Relaxed surfaces of Zn2BeO3 (Cmc21)

Miller indices refer to the conventional cell with roughly a = 9.3 Å, b = 5.3 Å, c = 4.8 Å. A slab's termination, or an adsorbate's site, needn't be the most stable one. Unless it was free, the lattice is the bulk crystal's, which may come from another functional.

A (100) slab (10 Be, 30 O and 20 Zn atoms), relaxed in r2SCAN+rVV10 with the first 24 atoms held:
60
Lattice="4.8421 0 0 0 5.2804 0 0 0 35.4946" pbc="T T F"
Zn 2.421 1.711 14.667
Zn 0 3.57 14.667
O 0.443 1.657 14.785
O 2.864 3.623 14.785
O 3.172 0.64 16.13
Be 4.828 0.823 16.13
Be 2.407 4.457 16.13
O 0.751 4.64 16.13
O 0.443 1.657 17.475
O 2.864 3.623 17.475
Zn 2.421 1.711 17.593
Zn 0 3.57 17.593
Zn 0 0.93 19.246
Zn 2.421 4.351 19.246
O 2.864 0.983 19.365
O 0.443 4.298 19.365
Be 2.407 1.817 20.71
O 0.751 2 20.71
O 3.172 3.28 20.71
Be 4.828 3.464 20.71
O 2.864 0.983 22.055
O 0.443 4.298 22.055
Zn 0 0.93 22.173
Zn 2.421 4.351 22.173
O 3.23 0.595 7.059
O 0.809 4.686 7.059
Be 4.737 0.61 7.281
Be 2.316 4.67 7.281
O 0.447 1.664 8.324
O 2.868 3.616 8.324
Zn 2.414 1.738 8.369
Zn 4.835 3.542 8.369
Zn 4.829 0.923 10.112
Zn 2.407 4.358 10.112
O 2.852 0.992 10.189
O 0.431 4.289 10.189
Be 2.403 1.815 11.542
Be 4.824 3.466 11.542
O 0.748 2.002 11.554
O 3.169 3.279 11.554
O 2.861 0.982 12.892
O 0.44 4.298 12.892
Zn 4.839 0.93 13.017
Zn 2.417 4.351 13.017
Zn 2.422 1.712 23.828
Zn 0.001 3.569 23.828
O 0.445 1.656 23.945
O 2.866 3.624 23.945
O 3.172 0.646 25.29
Be 4.828 0.817 25.282
Be 2.407 4.464 25.282
O 0.751 4.634 25.29
O 0.45 1.649 26.639
O 2.871 3.632 26.639
Zn 2.42 1.731 26.774
Zn 4.841 3.549 26.774
Zn 4.714 0.76 28.277
Zn 2.293 4.52 28.277
O 2.868 1.026 28.529
O 0.447 4.254 28.529

A (010) slab (12 Be, 36 O and 24 Zn atoms), relaxed in r2SCAN+rVV10 with the first 24 atoms held:
72
Lattice="4.8421 0 0 0 9.16 0 0 0 28.501" pbc="T T F"
O 3.172 0 12.25
Be 4.828 0 12.434
Zn 0 3.117 12.54
Zn 0 6.043 12.54
O 2.864 3.235 12.593
O 2.864 5.925 12.593
O 0.443 1.345 13.268
Zn 2.421 1.463 13.321
Zn 2.421 7.697 13.321
O 0.443 7.815 13.268
Be 2.407 4.58 13.427
O 0.751 4.58 13.61
O 3.172 4.58 14.891
Be 4.828 4.58 15.074
O 2.864 1.345 15.233
Zn 0 1.463 15.18
Zn 0 7.697 15.18
O 2.864 7.815 15.233
O 0.443 3.235 15.908
O 0.443 5.925 15.908
Zn 2.421 3.117 15.961
Zn 2.421 6.043 15.961
Be 2.407 0 16.067
O 0.751 0 16.251
O 3.192 0 7.067
O 2.833 3.243 7.316
O 2.833 5.917 7.316
Be 4.617 0 7.514
Zn 4.675 3.09 7.499
Zn 4.675 6.07 7.499
Zn 2.398 1.491 7.93
Zn 2.398 7.669 7.93
O 0.445 1.335 7.989
O 0.445 7.825 7.989
Be 2.401 4.58 8.073
O 0.731 4.58 8.314
O 3.176 4.58 9.624
Be 4.814 4.58 9.829
O 2.858 1.345 9.937
Zn 4.82 1.466 9.949
Zn 4.82 7.694 9.949
O 2.858 7.815 9.937
O 0.449 3.236 10.625
O 0.449 5.924 10.625
Zn 2.431 3.107 10.666
Zn 2.431 6.053 10.666
Be 2.414 0 10.764
O 0.752 0 10.971
O 3.173 0 17.53
Be 4.836 0 17.737
Zn 0.01 3.107 17.835
Zn 0.01 6.053 17.835
O 2.87 3.236 17.876
O 2.87 5.924 17.876
O 0.437 1.345 18.564
Zn 2.399 1.466 18.552
Zn 2.399 7.694 18.552
O 0.437 7.815 18.564
Be 2.393 4.58 18.672
O 0.755 4.58 18.877
O 3.152 4.58 20.187
Be 4.822 4.58 20.428
O 2.866 1.335 20.512
O 2.866 7.825 20.512
Zn 4.819 1.491 20.571
Zn 4.819 7.669 20.571
Be 2.196 0 20.987
Zn 2.254 3.09 21.002
Zn 2.254 6.07 21.002
O 0.412 3.243 21.185
O 0.412 5.917 21.185
O 0.771 0 21.434

A (310) slab (12 Be, 36 O and 24 Zn atoms), relaxed in r2SCAN+rVV10 with the first 24 atoms held:
72
Lattice="4.8421 0 0 0 9.1495 0 0 0 28.4541" pbc="T T F"
O 0.443 0.768 12.256
Zn 2.421 0.755 12.385
Be 2.407 3.865 12.493
Zn 2.421 6.792 12.495
O 0.751 4.024 12.585
O 0.443 6.686 12.57
O 2.864 2.47 13.24
O 3.172 5.132 13.226
Zn 0 2.365 13.316
Be 4.828 5.291 13.318
Zn 0 8.401 13.425
O 2.864 8.388 13.554
O 0.443 5.34 14.9
Zn 2.421 5.327 15.029
Zn 2.421 2.214 15.138
Be 2.407 8.437 15.137
O 0.443 2.108 15.214
O 0.751 8.595 15.228
O 3.172 0.554 15.869
O 2.864 7.041 15.884
Be 4.828 0.713 15.961
Zn 0 6.936 15.959
Zn 0 3.823 16.069
O 2.864 3.81 16.198
O 0.409 0.772 6.954
Zn 2.24 0.798 7.304
O 0.428 6.675 7.31
O 0.808 4.04 7.419
Zn 2.281 6.723 7.443
Be 2.29 3.882 7.602
Zn 0.007 2.39 7.902
O 2.889 2.482 7.948
O 3.183 5.117 7.969
Be 0.017 5.297 8.005
Zn 4.832 8.387 8.033
O 2.863 8.386 8.232
O 0.442 5.362 9.664
Zn 2.408 5.345 9.836
O 0.441 2.115 9.902
Zn 2.403 2.209 9.89
Be 2.393 8.452 9.856
O 0.754 8.613 9.916
O 3.173 0.558 10.572
Be 4.839 0.725 10.648
O 2.868 7.071 10.596
Zn 0.009 6.976 10.665
Zn 0.013 3.813 10.768
O 2.872 3.804 10.917
O 0.451 0.774 17.537
Zn 2.434 0.766 17.686
Be 2.418 3.853 17.806
Zn 2.43 6.752 17.79
O 0.752 4.02 17.882
O 0.447 6.657 17.858
O 3.175 5.114 18.538
Zn 4.824 2.369 18.564
O 2.862 2.463 18.552
Be 4.814 5.275 18.599
Zn 4.829 8.383 18.618
O 2.863 8.366 18.791
O 0.442 5.341 20.222
Zn 2.411 5.341 20.421
Be 2.438 8.431 20.45
O 0.468 2.096 20.506
O 0.762 8.611 20.485
Zn 2.428 2.188 20.552
Be 4.711 0.696 20.852
O 3.229 0.538 21.035
Zn 4.702 7.005 21.011
Zn 4.661 3.78 21.15
O 2.849 7.052 21.144
O 2.831 3.807 21.5

A (110) slab (10 Be, 30 O and 20 Zn atoms), relaxed in r2SCAN+rVV10 with the first 24 atoms held:
60
Lattice="4.8421 0 0 0 5.2865 0 0 0 35.7045" pbc="T T F"
Zn 0 3.051 13.352
O 2.864 2.975 13.457
Zn 0 0.515 14.814
O 2.864 0.644 14.801
Be 2.407 2.226 14.852
O 0.751 2.317 15.01
O 3.172 2.957 16.119
Be 4.828 3.048 16.278
O 0.443 4.63 16.329
Zn 2.421 4.759 16.316
O 0.443 2.299 17.673
Zn 2.421 2.224 17.778
Zn 0 0.401 17.927
O 2.864 0.326 18.032
Zn 0 3.152 19.388
O 2.864 3.281 19.376
Be 2.407 4.863 19.426
O 0.751 4.955 19.585
O 3.172 0.308 20.694
Be 4.828 0.399 20.853
O 0.443 1.981 20.904
Zn 2.421 2.11 20.891
O 0.443 4.937 22.247
Zn 2.421 4.861 22.353
O 3.228 2.98 7.056
O 0.447 4.653 7.176
Zn 2.305 4.583 7.273
Be 4.67 3.267 7.429
O 0.47 2.33 8.534
Zn 2.431 2.188 8.619
Zn 4.837 0.441 8.716
O 2.869 0.313 8.862
O 2.865 3.283 10.232
Zn 0.001 3.18 10.273
Be 2.405 4.867 10.272
O 0.749 4.983 10.415
O 3.172 0.317 11.537
Be 4.83 0.412 11.692
Zn 2.423 2.118 11.744
O 0.445 1.992 11.76
O 0.443 4.948 13.092
Zn 2.422 4.874 13.199
Zn 0.001 3.038 22.505
O 2.865 2.963 22.613
O 2.866 0.634 23.945
Zn 0.002 0.507 23.961
Be 2.409 2.213 24.013
O 0.751 2.308 24.168
O 3.17 2.929 25.289
Be 4.826 3.045 25.432
Zn 2.422 4.732 25.431
O 0.444 4.628 25.473
O 0.448 2.312 26.843
Zn 2.416 2.184 26.988
Zn 0.01 0.437 27.085
O 2.891 0.296 27.171
Be 2.249 4.644 28.275
Zn 4.726 3.328 28.431
O 2.868 3.259 28.528
O 0.807 4.932 28.649
